Relaxed point defects in SrLiSb (Pnma)

Each is one defect in a periodic cell, named by the atoms that it adds and removes. Nearby atoms may have rearranged, and its site needn't be the most stable one. Unless it was free, the lattice is the bulk crystal's, which may come from another functional.

One interstitial Sb atom (Li16Sb17Sr16, charge +1), loosely relaxed in r2SCAN+rVV10:
49
Lattice="-8.027 0 8.4343 -8.027 0 -8.4343 -8.027 -9.6224 0" pbc="T T T"
Li -14.58 -8.52 -7.702
Sr -12.08 -6.076 -6.615
Sr -7.94 -1.202 -5.339
Sb -13.827 -3.623 -4.995
Sb -13.798 -8.405 -4.927
Li -10.749 -3.629 -4.828
Li -13.475 -5.949 -3.572
Li -13.219 -1.205 -3.643
Sb -10.157 -6.038 -3.454
Li -5.116 -1.203 -3.506
Sb -10.311 -1.211 -3.318
Sr -16.033 -3.478 -2.449
Sr -16.017 -8.402 -2.338
Sr -7.995 -3.642 -2.339
Sr -12.081 -8.237 -1.856
Sr -19.942 -8.29 -1.789
Sr -11.918 -3.756 -1.786
Sb -13.68 -1.204 -0.96
Li -2.602 -1.245 -0.963
Sb -6.066 -1.208 -0.791
Li -9.254 -6.078 -0.662
Sb -6.251 -6.107 -0.747
Li -17.31 -5.981 -0.662
Sb -14.274 -5.94 -0.737
Li -9.467 -1.217 -0.618
Sb -16.292 -1.229 0.066
Li -14.679 -8.399 0.669
Li -6.635 -3.629 0.664
Li -14.549 -3.497 0.732
Sb -17.794 -8.399 0.777
Sb -9.942 -8.4 0.79
Sb -18.034 -3.678 0.766
Sb -9.754 -3.65 0.773
Sr -12.063 -5.98 1.821
Sr -11.966 -1.209 1.838
Sr -4.05 -1.219 1.871
Sr -16.057 -5.996 2.43
Sr -8.016 -6.032 2.44
Sr -7.998 -1.207 2.399
Sb -13.828 -8.425 3.423
Li -18.679 -8.408 3.544
Sb -13.807 -3.64 3.5
Li -10.637 -3.642 3.537
Li -10.737 -8.434 3.611
Sb -10.272 -1.216 4.828
Li -13.495 -6.097 4.853
Sb -10.163 -6.005 4.971
Sr -16.03 -8.584 5.982
Sr -12.096 -3.816 6.551

One interstitial Sb atom (Li16Sb17Sr16, charge -1), loosely relaxed in r2SCAN+rVV10:
49
Lattice="-8.027 0 8.4343 -8.027 0 -8.4343 -8.027 -9.6224 0" pbc="T T T"
Sb -13.727 -8.068 -6.779
Sr -11.822 -5.741 -6.568
Sr -7.967 -1.009 -5.878
Sb -13.858 -3.684 -4.954
Li -10.685 -3.52 -4.741
Sb -13.935 -8.711 -4.155
Li -13.314 -1.211 -3.552
Li -13.361 -6.083 -3.463
Sb -10.304 -6.011 -3.409
Li -5.216 -1.452 -3.35
Sb -10.298 -1.192 -3.313
Sr -16.056 -3.67 -2.46
Sr -8.034 -3.581 -2.477
Sr -16.23 -8.444 -2.132
Sr -12.076 -3.615 -1.707
Sr -12.025 -8.463 -1.588
Sr -20.156 -8.438 -1.467
Sb -6.363 -6.009 -0.983
Sb -14.357 -1.278 -0.939
Sb -14.29 -5.998 -0.661
Sb -6.254 -1.315 -0.66
Li -9.313 -6.054 -0.623
Li -17.305 -5.969 -0.522
Li -9.348 -1.293 -0.529
Li -7.49 -8.531 0.044
Li -14.737 -8.457 0.74
Li -6.827 -3.742 0.674
Li -14.823 -3.543 0.674
Sb -17.768 -3.513 0.838
Sb -17.724 -8.433 0.933
Sb -9.984 -8.437 0.912
Sb -9.859 -3.664 0.862
Sr -12.088 -6.002 1.805
Sr -4.061 -1.26 1.832
Sr -12.108 -1.236 1.805
Sr -16.013 -6.002 2.496
Sr -8.044 -1.289 2.492
Sr -8.054 -6.163 2.571
Sb -13.791 -8.457 3.419
Sb -13.858 -3.608 3.441
Li -19.003 -8.434 3.643
Li -10.871 -8.44 3.745
Li -10.813 -3.65 3.654
Li -13.299 -6.052 4.85
Sb -10.304 -6.046 5.122
Sb -10.271 -1.26 5.056
Sr -16.089 -8.443 5.664
Sr -12.04 -3.703 6.788
Li -9.288 -1.189 7.801

One interstitial Sr atom (Li16Sb16Sr17, charge +1, atomic moments summing to 0.3 μB), loosely relaxed in r2SCAN+rVV10:
49
Lattice="-8.027 0 8.4343 -8.027 0 -8.4343 -8.027 -9.6224 0" pbc="T T T"
Li -14.723 -8.416 -7.906
Sr -12.076 -6.025 -6.712
Sr -8.15 -1.208 -6.488
Sb -13.816 -8.455 -5.099
Sb -13.85 -3.652 -5.06
Li -10.695 -3.632 -4.949
Li -13.408 -1.22 -3.651
Li -13.353 -6.035 -3.645
Sr -7.19 -1.192 -3.577
Sb -10.304 -6.08 -3.541
Sb -10.312 -1.233 -3.508
Sr -16.031 -3.648 -2.526
Sr -16.16 -8.081 -2.336
Sr -8.113 -3.964 -2.338
Sr -20.088 -8.425 -1.889
Sr -12.084 -8.447 -1.856
Sr -12.069 -3.64 -1.877
Sb -14.299 -1.215 -0.913
Sb -6.201 -6.063 -0.814
Sb -14.231 -5.993 -0.82
Li -9.565 -6.117 -0.686
Li -17.582 -5.932 -0.688
Li -9.28 -1.211 -0.739
Sb -6.233 -1.194 -0.671
Li -14.736 -3.644 0.521
Li -14.713 -8.379 0.647
Li -6.689 -3.649 0.638
Sb -17.872 -8.41 0.678
Sb -9.9 -8.427 0.664
Sb -17.924 -3.615 0.665
Sb -9.832 -3.641 0.682
Sr -12.051 -1.222 1.452
Sr -12.099 -6.018 1.731
Sr -4.062 -1.215 1.761
Sr -16.093 -6 2.347
Sr -8.017 -1.204 2.35
Sr -8.072 -6.054 2.355
Sb -13.851 -3.603 3.342
Sb -13.843 -8.405 3.389
Li -18.723 -8.478 3.456
Li -10.679 -8.427 3.487
Li -10.697 -3.584 3.46
Li -12.561 -1.245 4.364
Li -13.346 -6.018 4.798
Sb -10.303 -5.968 4.895
Sb -10.085 -1.215 4.899
Sr -16.033 -8.408 5.903
Sr -12.115 -3.584 6.571
Li -9.503 -1.216 7.595

Sb in place of one Li atom (Li15Sb17Sr16, charge -2), loosely relaxed in r2SCAN+rVV10:
48
Lattice="-8.027 0 8.4343 -8.027 0 -8.4343 -8.027 -9.6224 0" pbc="T T T"
Sb -14.058 -8.413 -7.247
Sr -12.06 -6.049 -6.709
Sr -8 -1.041 -6.082
Sb -13.848 -3.674 -5.096
Li -10.786 -3.614 -4.892
Sb -13.73 -8.436 -4.492
Li -13.29 -1.24 -3.662
Li -13.308 -5.926 -3.526
Li -5.235 -1.279 -3.497
Sb -10.253 -1.177 -3.454
Sb -10.227 -5.987 -3.439
Sr -16.032 -3.678 -2.555
Sr -7.993 -3.527 -2.592
Sr -16.098 -8.42 -2.357
Sr -12.003 -3.598 -1.762
Sr -12.031 -8.402 -1.721
Sr -20.119 -8.413 -1.641
Sb -6.262 -5.806 -1.068
Sb -14.265 -1.387 -1.065
Sb -14.28 -5.997 -0.752
Sb -6.245 -1.221 -0.789
Li -9.316 -5.952 -0.686
Li -17.328 -5.994 -0.621
Li -9.297 -1.238 -0.627
Li -14.804 -3.586 0.58
Li -6.804 -3.638 0.577
Li -14.728 -8.414 0.666
Sb -17.745 -8.422 0.812
Sb -10.018 -8.421 0.762
Sb -17.848 -3.604 0.779
Sb -9.83 -3.605 0.789
Sr -12.079 -6 1.734
Sr -12.078 -1.176 1.728
Sr -4.073 -1.219 1.724
Sr -8.026 -6.181 2.347
Sr -16.06 -5.998 2.471
Sr -8.025 -1.217 2.48
Sb -13.832 -3.555 3.335
Sb -13.867 -8.421 3.448
Li -18.722 -8.43 3.64
Li -10.858 -8.427 3.605
Li -10.773 -3.611 3.55
Li -13.302 -5.961 4.773
Sb -10.247 -6.037 4.978
Sb -10.225 -1.224 5.016
Sr -15.983 -8.414 6.122
Sr -12 -3.628 6.676
Li -9.329 -1.256 7.748

Sb in place of one Li atom (Li15Sb17Sr16, charge -4), loosely relaxed in r2SCAN+rVV10:
48
Lattice="-8.027 0 8.4343 -8.027 0 -8.4343 -8.027 -9.6224 0" pbc="T T T"
Sr -12.089 -6.117 -6.681
Sr -7.93 -0.957 -6.157
Sb -13.843 -3.681 -5.063
Li -10.765 -3.628 -4.887
Sb -13.758 -8.455 -4.494
Li -13.298 -1.277 -3.612
Li -13.337 -5.989 -3.504
Li -5.297 -1.262 -3.456
Sb -10.246 -1.185 -3.479
Sb -10.216 -5.989 -3.428
Sr -16.045 -3.702 -2.552
Sr -8.02 -3.497 -2.601
Sr -16.064 -8.431 -2.357
Sr -12.012 -8.423 -1.758
Sr -20.111 -8.413 -1.682
Sr -11.986 -3.634 -1.747
Sb -6.239 -5.647 -1.12
Sb -14.249 -1.527 -1.042
Sb -14.265 -6.037 -0.746
Li -9.328 -5.929 -0.694
Sb -6.25 -1.227 -0.701
Li -17.34 -6.012 -0.627
Li -9.336 -1.229 -0.621
Li -14.806 -3.641 0.584
Li -6.798 -3.617 0.591
Li -14.693 -8.412 0.685
Sb -17.741 -8.42 0.817
Sb -10.063 -8.418 0.77
Sb -22.174 -8.324 0.752
Sb -17.846 -3.615 0.792
Sb -9.846 -3.6 0.813
Sr -12.144 -1.081 1.738
Sr -12.083 -5.993 1.757
Sr -4.053 -1.223 1.772
Sr -7.987 -6.239 2.333
Sr -16.079 -6.017 2.492
Sr -8.045 -1.202 2.47
Sb -13.846 -3.548 3.321
Sb -13.863 -8.424 3.49
Li -10.783 -3.582 3.544
Li -10.816 -8.423 3.611
Li -18.677 -8.431 3.658
Li -13.311 -5.912 4.787
Sb -10.239 -6.032 4.979
Sb -10.217 -1.224 5.009
Sr -15.898 -8.415 6.273
Sr -11.963 -3.597 6.675
Li -9.353 -1.275 7.74

Sb in place of one Li atom (Li15Sb17Sr16, charge -1, atomic moments summing to 0.4 μB), relaxed in r2SCAN+rVV10:
48
Lattice="-8.027 0 8.4343 -8.027 0 -8.4343 -8.027 -9.6224 0" pbc="T T T"
Sb -14.103 -8.35 -7.48
Sr -12.004 -6.04 -6.678
Sr -8.025 -1.024 -6.092
Sb -13.847 -3.666 -5.065
Li -10.769 -3.601 -4.88
Sb -13.725 -8.45 -4.609
Li -13.285 -1.221 -3.63
Li -13.312 -5.944 -3.541
Li -5.24 -1.279 -3.52
Sb -10.244 -1.182 -3.459
Sb -10.232 -5.991 -3.438
Sr -8 -3.534 -2.568
Sr -16.039 -3.675 -2.529
Sr -16.074 -8.422 -2.377
Sr -11.999 -3.608 -1.761
Sr -20.039 -8.417 -1.683
Sr -12.044 -8.409 -1.738
Sb -6.273 -5.847 -0.982
Sb -14.269 -1.352 -0.983
Sb -14.278 -6.004 -0.762
Sb -6.24 -1.23 -0.804
Li -9.354 -5.963 -0.677
Li -17.312 -6 -0.619
Li -9.287 -1.237 -0.627
Li -14.81 -3.603 0.617
Li -6.808 -3.624 0.615
Li -14.732 -8.424 0.666
Sb -17.739 -8.424 0.807
Sb -10.034 -8.418 0.758
Sb -17.839 -3.601 0.787
Sb -9.829 -3.609 0.793
Sr -12.087 -5.998 1.741
Sr -12.04 -1.163 1.725
Sr -4.068 -1.22 1.736
Sr -8.05 -6.175 2.366
Sr -16.058 -6.009 2.474
Sr -8.043 -1.212 2.48
Sb -13.829 -3.562 3.359
Sb -13.869 -8.425 3.464
Li -18.707 -8.433 3.632
Li -10.853 -8.425 3.593
Li -10.777 -3.611 3.556
Li -13.289 -5.986 4.794
Sb -10.246 -6.03 4.986
Sb -10.229 -1.222 5.015
Sr -16.022 -8.421 6.107
Sr -12.002 -3.622 6.683
Li -9.368 -1.25 7.756

Sb in place of one Sr atom (Li16Sb17Sr15, charge -1), relaxed in r2SCAN+rVV10:
48
Lattice="-8.027 0 8.4343 -8.027 0 -8.4343 -8.027 -9.6224 0" pbc="T T T"
Li -14.713 -8.413 -7.771
Sr -12.018 -6 -6.654
Sr -8.044 -1.093 -5.896
Sb -13.646 -8.418 -4.994
Li -10.698 -3.651 -4.879
Sb -13.831 -3.61 -4.934
Li -13.353 -5.999 -3.516
Li -13.411 -1.194 -3.515
Li -5.339 -1.208 -3.519
Sb -10.208 -5.994 -3.385
Sb -10.344 -1.242 -3.43
Sb -16.53 -8.427 -3.27
Sr -16.02 -3.6 -2.364
Sr -7.99 -3.618 -2.378
Sr -12.099 -8.422 -1.758
Sr -20.026 -8.422 -1.702
Sr -12.001 -3.62 -1.681
Li -17.093 -6.438 -0.905
Li -9.066 -0.793 -0.889
Sb -6.22 -6.027 -0.736
Sb -14.207 -5.919 -0.724
Sb -6.183 -1.291 -0.736
Sb -14.243 -1.192 -0.722
Li -9.297 -6.023 -0.584
Li -15.202 -8.421 -0.099
Li -6.755 -3.657 0.728
Li -14.752 -3.557 0.727
Sb -9.834 -8.419 0.779
Sb -17.815 -3.595 0.831
Sb -9.768 -3.613 0.822
Sb -17.91 -8.415 0.91
Sr -12.078 -6.022 1.784
Sr -12.018 -1.218 1.793
Sr -4.065 -1.204 1.779
Sr -16.039 -6.068 2.401
Sr -8.007 -1.146 2.411
Sr -8.044 -6.136 2.558
Sb -13.81 -8.419 3.526
Li -10.77 -8.433 3.511
Sb -13.815 -3.612 3.503
Li -18.725 -8.42 3.636
Li -10.688 -3.579 3.557
Li -13.405 -6.023 4.923
Sb -10.335 -5.985 5.021
Sb -10.203 -1.221 5.036
Sr -16.032 -8.425 6.013
Sr -12.011 -3.595 6.75
Li -9.321 -1.208 7.848

Sb in place of one Sr atom (Li16Sb17Sr15, charge -3), loosely relaxed in r2SCAN+rVV10:
48
Lattice="-8.027 0 8.4343 -8.027 0 -8.4343 -8.027 -9.6224 0" pbc="T T T"
Li -14.72 -8.366 -7.798
Sr -12.027 -5.928 -6.764
Sr -8.071 -1.169 -6.029
Sb -13.519 -8.332 -5.105
Sb -13.904 -3.649 -4.904
Li -18.347 -8.398 -4.761
Li -10.77 -3.635 -4.838
Sb -16.011 -9.098 -3.467
Li -13.26 -5.986 -3.541
Li -13.508 -1.194 -3.498
Li -5.723 -1.119 -3.526
Sb -10.199 -5.963 -3.382
Sb -10.543 -1.27 -3.415
Sr -8.054 -3.419 -2.413
Sr -16.127 -3.687 -2.299
Sr -20.018 -8.37 -1.813
Sr -12.133 -8.445 -1.783
Sr -12.021 -3.611 -1.671
Li -16.678 -7.103 -1.562
Li -8.93 -0.623 -0.954
Sb -6.251 -5.985 -0.789
Sb -14.176 -5.952 -0.698
Sb -14.282 -1.175 -0.739
Li -9.234 -5.965 -0.55
Sb -6.121 -1.324 -0.539
Li -14.891 -8.427 0.463
Li -14.699 -3.55 0.697
Sb -17.887 -8.368 0.83
Sb -9.838 -8.383 0.775
Li -6.795 -3.711 0.77
Sb -9.803 -3.623 0.847
Sb -17.886 -3.521 0.818
Sr -12.004 -1.186 1.765
Sr -12.052 -6.038 1.875
Sr -4.046 -1.142 1.925
Sr -16.109 -5.962 2.327
Sr -8.06 -1.205 2.419
Sr -8.049 -6.207 2.75
Sb -13.962 -8.382 3.466
Sb -13.895 -3.537 3.459
Li -18.671 -8.361 3.592
Li -10.762 -3.542 3.589
Li -13.437 -5.94 4.884
Sb -10.457 -5.867 4.978
Sb -10.196 -1.171 5.031
Sr -16.064 -8.378 6.011
Sr -12.056 -3.528 6.693
Li -9.368 -1.169 7.817

Sb in place of one Sr atom (Li16Sb17Sr15, charge -5), relaxed in r2SCAN+rVV10:
48
Lattice="-8.027 0 8.4343 -8.027 0 -8.4343 -8.027 -9.6224 0" pbc="T T T"
Li -14.902 -8.415 -8.064
Sr -11.981 -5.927 -6.954
Sb -13.458 -8.424 -5.919
Sr -8.032 -0.991 -5.744
Sb -13.923 -3.726 -4.895
Li -10.846 -3.666 -4.823
Li -17.792 -8.413 -4.018
Li -13.378 -6.313 -3.793
Li -5.4 -0.914 -3.732
Li -13.484 -1.267 -3.516
Sb -10.324 -6.05 -3.404
Sb -10.511 -1.331 -3.369
Sb -15.243 -8.429 -3.173
Sr -16.142 -3.735 -2.314
Sr -8.108 -3.467 -2.322
Sr -20.13 -8.429 -1.69
Sr -12.101 -3.718 -1.725
Sr -12.229 -8.408 -1.623
Li -16.755 -6.931 -1.367
Li -8.711 -0.288 -1.371
Sb -6.358 -5.964 -0.87
Sb -14.37 -1.249 -0.86
Li -9.285 -6.041 -0.537
Sb -14.187 -5.839 -0.455
Sb -6.159 -1.386 -0.429
Li -14.998 -8.421 0.264
Sb -17.791 -8.413 0.811
Sb -9.848 -8.422 0.805
Li -6.827 -3.771 0.814
Li -14.821 -3.454 0.796
Sb -9.839 -3.756 0.889
Sb -17.873 -3.459 0.881
Sr -11.985 -1.3 1.524
Sr -12.043 -6.131 1.996
Sr -4.023 -1.089 2.006
Sr -16.12 -5.995 2.357
Sr -8.101 -1.217 2.356
Sr -8.017 -6.239 2.722
Li -18.842 -8.415 3.492
Sb -14.006 -8.42 3.528
Sb -13.937 -3.495 3.52
Li -10.844 -3.57 3.612
Li -13.479 -5.938 4.92
Sb -10.32 -1.168 5.021
Sb -10.518 -5.882 5.078
Sr -16.169 -8.42 5.923
Sr -12.106 -3.487 6.717
Li -9.299 -1.181 7.883

Sb in place of one Sr atom (Li16Sb17Sr15, charge -4, atomic moments summing to 0.3 μB), relaxed in r2SCAN+rVV10:
48
Lattice="-8.027 0 8.4343 -8.027 0 -8.4343 -8.027 -9.6224 0" pbc="T T T"
Li -14.862 -8.416 -7.991
Sr -12.003 -5.916 -6.873
Sr -8.043 -1.056 -5.805
Sb -13.478 -8.412 -5.695
Sb -13.935 -3.713 -4.906
Li -10.838 -3.653 -4.817
Li -17.922 -8.419 -4.324
Li -13.481 -6.187 -3.612
Li -5.483 -1.04 -3.598
Li -13.481 -1.261 -3.524
Sb -10.305 -6.036 -3.402
Sb -10.501 -1.318 -3.39
Sb -15.318 -8.487 -3.348
Sr -16.141 -3.703 -2.309
Sr -8.104 -3.49 -2.325
Sr -20.082 -8.417 -1.769
Sr -12.227 -8.42 -1.683
Sr -12.082 -3.683 -1.718
Li -16.715 -6.932 -1.404
Li -8.722 -0.325 -1.333
Sb -6.321 -5.985 -0.84
Sb -14.345 -1.22 -0.838
Li -9.3 -6.043 -0.548
Sb -14.18 -5.868 -0.514
Sb -6.159 -1.356 -0.481
Li -14.897 -8.416 0.512
Sb -17.834 -8.405 0.792
Sb -9.849 -8.421 0.819
Li -6.803 -3.744 0.787
Li -14.778 -3.479 0.766
Sb -9.835 -3.736 0.869
Sb -17.874 -3.476 0.867
Sr -11.992 -1.293 1.583
Sr -12.05 -6.107 1.971
Sr -4.028 -1.11 1.985
Sr -16.13 -5.968 2.353
Sr -8.107 -1.238 2.365
Sr -8.025 -6.189 2.671
Li -18.785 -8.414 3.518
Sb -14.022 -8.417 3.49
Sb -13.936 -3.513 3.516
Li -10.828 -3.571 3.612
Li -13.473 -5.943 4.91
Sb -10.492 -5.889 5.042
Sb -10.301 -1.173 5.023
Sr -16.145 -8.415 5.946
Sr -12.087 -3.519 6.721
Li -9.315 -1.173 7.876

Li in place of one Sb atom (Li17Sb15Sr16, charge -2, atomic moments summing to 0.5 μB), relaxed in r2SCAN+rVV10:
48
Lattice="-8.027 0 8.4343 -8.027 0 -8.4343 -8.027 -9.6224 0" pbc="T T T"
Li -14.802 -8.449 -7.88
Sr -12.087 -6.058 -6.635
Sr -8.054 -1.166 -5.959
Li -13.845 -8.408 -5.029
Sb -13.832 -3.584 -5.014
Li -10.77 -3.614 -4.855
Li -13.341 -5.966 -3.557
Li -13.319 -1.186 -3.589
Li -5.32 -1.227 -3.587
Sb -10.217 -5.999 -3.434
Sb -10.285 -1.206 -3.409
Sr -15.966 -8.41 -2.532
Sr -16.028 -3.646 -2.498
Sr -8.004 -3.583 -2.48
Sr -12.034 -8.405 -1.812
Sr -12.007 -3.595 -1.75
Sr -20.045 -8.419 -1.679
Sb -14.287 -1.224 -0.856
Sb -6.244 -6.001 -0.814
Sb -6.224 -1.219 -0.762
Sb -14.256 -5.989 -0.739
Li -17.326 -6.038 -0.635
Li -9.296 -6.017 -0.636
Li -9.28 -1.192 -0.642
Li -14.786 -8.409 0.626
Li -14.795 -3.592 0.644
Li -6.758 -3.624 0.647
Sb -17.8 -8.422 0.799
Sb -9.854 -8.419 0.751
Sb -17.861 -3.613 0.785
Sb -9.821 -3.606 0.789
Sr -12.041 -6.02 1.753
Sr -12.082 -1.17 1.753
Sr -4.025 -1.201 1.753
Sr -8.026 -6.06 2.484
Sr -16.068 -6.002 2.454
Sr -8.041 -1.216 2.459
Sb -13.831 -8.414 3.423
Sb -13.833 -3.636 3.427
Li -18.714 -8.417 3.585
Li -10.73 -8.423 3.597
Li -10.768 -3.615 3.576
Li -13.307 -6.024 4.848
Sb -10.285 -6.015 5.026
Sb -10.242 -1.213 4.99
Sr -16.042 -8.427 5.947
Sr -12.01 -3.618 6.686
Li -9.315 -1.217 7.781

Li in place of one Sb atom (Li17Sb15Sr16, charge -4), loosely relaxed in r2SCAN+rVV10:
48
Lattice="-8.027 0 8.4343 -8.027 0 -8.4343 -8.027 -9.6224 0" pbc="T T T"
Li -14.796 -8.422 -7.878
Sr -12.108 -6.092 -6.645
Sr -8.025 -1.109 -5.958
Li -13.827 -8.414 -5.023
Sb -13.818 -3.593 -5.004
Li -10.798 -3.62 -4.843
Li -13.302 -5.971 -3.575
Li -13.335 -1.205 -3.589
Li -5.353 -1.231 -3.552
Sb -10.203 -5.985 -3.424
Sb -10.308 -1.217 -3.406
Sr -15.951 -8.432 -2.564
Sr -15.993 -3.656 -2.513
Sr -7.983 -3.566 -2.492
Sr -12.083 -8.42 -1.867
Sr -12.015 -3.586 -1.713
Sr -20.071 -8.425 -1.635
Sb -6.241 -5.978 -0.85
Sb -14.281 -1.23 -0.846
Sb -14.255 -5.984 -0.747
Sb -6.227 -1.249 -0.745
Li -17.32 -6.043 -0.643
Li -9.294 -6.009 -0.647
Li -9.294 -1.186 -0.631
Li -14.791 -8.42 0.59
Li -6.746 -3.647 0.644
Sb -9.887 -8.417 0.708
Li -14.8 -3.583 0.655
Sb -17.764 -8.424 0.801
Sb -17.869 -3.615 0.794
Sb -9.817 -3.603 0.797
Sr -4.047 -1.191 1.743
Sr -12.067 -6.02 1.756
Sr -12.145 -1.11 1.815
Sr -8.002 -1.221 2.449
Sr -7.99 -6.098 2.484
Sr -16.047 -6.012 2.456
Sb -13.821 -8.42 3.421
Sb -13.834 -3.638 3.421
Li -18.719 -8.41 3.611
Li -10.703 -8.413 3.602
Li -10.757 -3.605 3.575
Li -13.324 -6.015 4.846
Sb -10.307 -6.003 5.041
Sb -10.196 -1.222 4.985
Sr -16.028 -8.441 5.936
Sr -12.019 -3.61 6.68
Li -9.34 -1.216 7.775

Li in place of one Sb atom (Li17Sb15Sr16, charge -1, atomic moments summing to 0.3 μB), loosely relaxed in r2SCAN+rVV10:
48
Lattice="-8.027 0 8.4343 -8.027 0 -8.4343 -8.027 -9.6224 0" pbc="T T T"
Li -14.815 -8.418 -7.864
Sr -12.057 -6.016 -6.659
Sr -8.068 -1.196 -5.976
Li -13.807 -8.406 -5.002
Sb -13.829 -3.578 -5.006
Li -10.769 -3.61 -4.856
Li -13.355 -5.946 -3.554
Li -13.318 -1.187 -3.591
Li -5.303 -1.24 -3.567
Sb -10.25 -6.021 -3.444
Sb -10.262 -1.203 -3.421
Sr -16.001 -8.425 -2.529
Sr -16.051 -3.631 -2.478
Sr -8.021 -3.592 -2.478
Sr -12.012 -8.415 -1.777
Sr -20.031 -8.417 -1.72
Sr -11.997 -3.591 -1.748
Sb -14.262 -6.001 -0.758
Sb -6.24 -6.002 -0.815
Sb -14.277 -1.218 -0.827
Sb -6.24 -1.214 -0.763
Li -17.337 -6.046 -0.639
Li -9.306 -6.017 -0.65
Li -9.294 -1.189 -0.64
Li -14.791 -8.409 0.63
Li -14.784 -3.607 0.64
Li -6.753 -3.605 0.639
Sb -17.846 -8.421 0.802
Sb -9.826 -8.417 0.763
Sb -17.858 -3.613 0.786
Sb -9.822 -3.604 0.783
Sr -4.022 -1.196 1.747
Sr -12.043 -6.024 1.756
Sr -12.059 -1.215 1.756
Sr -16.08 -6.003 2.461
Sr -8.065 -6.01 2.46
Sr -8.05 -1.212 2.463
Sb -13.831 -8.417 3.423
Sb -13.833 -3.635 3.427
Li -18.631 -8.443 3.573
Li -10.721 -8.428 3.584
Li -10.769 -3.622 3.58
Li -13.317 -6.016 4.846
Sb -10.273 -6.014 5.015
Sb -10.252 -1.212 4.994
Sr -16.041 -8.43 5.958
Sr -12.004 -3.622 6.691
Li -9.324 -1.218 7.783

Li in place of one Sb atom (Li17Sb15Sr16, charge -3, atomic moments summing to 0.2 μB), loosely relaxed in r2SCAN+rVV10:
48
Lattice="-8.027 0 8.4343 -8.027 0 -8.4343 -8.027 -9.6224 0" pbc="T T T"
Li -14.769 -8.417 -7.888
Sr -12.103 -6.106 -6.647
Sr -8.038 -1.129 -5.964
Li -13.846 -8.416 -5.028
Sb -13.822 -3.582 -5.011
Li -10.777 -3.621 -4.858
Li -13.331 -5.972 -3.568
Li -13.319 -1.196 -3.592
Li -5.348 -1.228 -3.55
Sb -10.218 -5.997 -3.431
Sb -10.294 -1.204 -3.411
Sr -15.945 -8.432 -2.549
Sr -16.022 -3.661 -2.505
Sr -8.005 -3.556 -2.506
Sr -12.03 -8.422 -1.821
Sr -12.003 -3.585 -1.74
Sr -20.052 -8.422 -1.633
Sb -6.255 -5.975 -0.86
Sb -14.283 -1.239 -0.864
Sb -14.251 -5.994 -0.74
Sb -6.224 -1.236 -0.737
Li -17.32 -6.049 -0.64
Li -9.298 -6.002 -0.64
Li -9.312 -1.191 -0.638
Li -14.787 -8.409 0.624
Li -14.803 -3.588 0.643
Li -6.758 -3.638 0.637
Sb -9.872 -8.415 0.737
Sb -17.77 -8.423 0.802
Sb -17.859 -3.617 0.788
Sb -9.831 -3.596 0.793
Sr -4.023 -1.203 1.75
Sr -12.038 -6.018 1.758
Sr -12.122 -1.106 1.794
Sr -8.033 -1.226 2.446
Sr -8.023 -6.077 2.486
Sr -16.069 -5.997 2.457
Sb -13.831 -8.42 3.423
Sb -13.832 -3.638 3.409
Li -18.699 -8.419 3.599
Li -10.73 -8.42 3.608
Li -10.77 -3.602 3.568
Li -13.311 -6.016 4.841
Sb -10.297 -6.015 5.03
Sb -10.212 -1.22 4.996
Sr -16.039 -8.434 5.95
Sr -12.007 -3.624 6.695
Li -9.32 -1.223 7.786

Sr in place of one Sb atom (Li16Sb15Sr17, charge +1, atomic moments summing to 0.5 μB), relaxed in r2SCAN+rVV10:
48
Lattice="-8.027 0 8.4343 -8.027 0 -8.4343 -8.027 -9.6224 0" pbc="T T T"
Li -14.699 -8.428 -7.813
Sr -12.068 -5.71 -6.863
Sr -8.035 -1.151 -5.968
Sr -12.424 -8.416 -5.006
Sb -13.874 -3.587 -4.999
Li -10.779 -3.576 -4.856
Li -13.419 -1.174 -3.584
Sb -10.37 -6.11 -3.512
Li -13.53 -5.851 -3.441
Li -5.504 -1.35 -3.438
Sb -10.296 -1.194 -3.434
Sr -15.976 -8.421 -2.555
Sr -16.122 -3.59 -2.478
Sr -8.092 -3.636 -2.465
Sr -12.067 -3.615 -1.8
Sr -20.09 -8.419 -1.729
Sr -12.074 -8.419 -1.522
Sb -6.295 -5.996 -0.826
Sb -14.328 -1.227 -0.841
Li -17.364 -6.046 -0.674
Sb -14.346 -5.993 -0.718
Li -9.341 -1.189 -0.675
Sb -6.319 -1.225 -0.724
Li -9.367 -6.047 -0.63
Li -14.842 -3.566 0.598
Li -6.789 -3.645 0.609
Li -14.948 -8.407 0.668
Sb -9.845 -3.687 0.734
Sb -17.872 -3.528 0.733
Sb -18.018 -8.42 0.832
Sb -9.836 -8.419 0.838
Sr -12.081 -1.517 1.565
Sr -12.116 -6.038 1.81
Sr -4.09 -1.179 1.798
Sr -16.102 -5.861 2.391
Sr -8.073 -1.35 2.382
Sr -8.031 -6.06 2.459
Sb -14.071 -8.421 3.438
Li -17.448 -8.422 3.491
Sb -13.875 -3.627 3.455
Li -10.734 -8.423 3.608
Li -10.783 -3.646 3.579
Li -13.414 -6.045 4.862
Sb -10.372 -1.105 4.919
Sb -10.295 -6.027 5.003
Sr -16.054 -8.425 6.141
Sr -12.067 -3.601 6.636
Li -9.368 -1.186 7.798
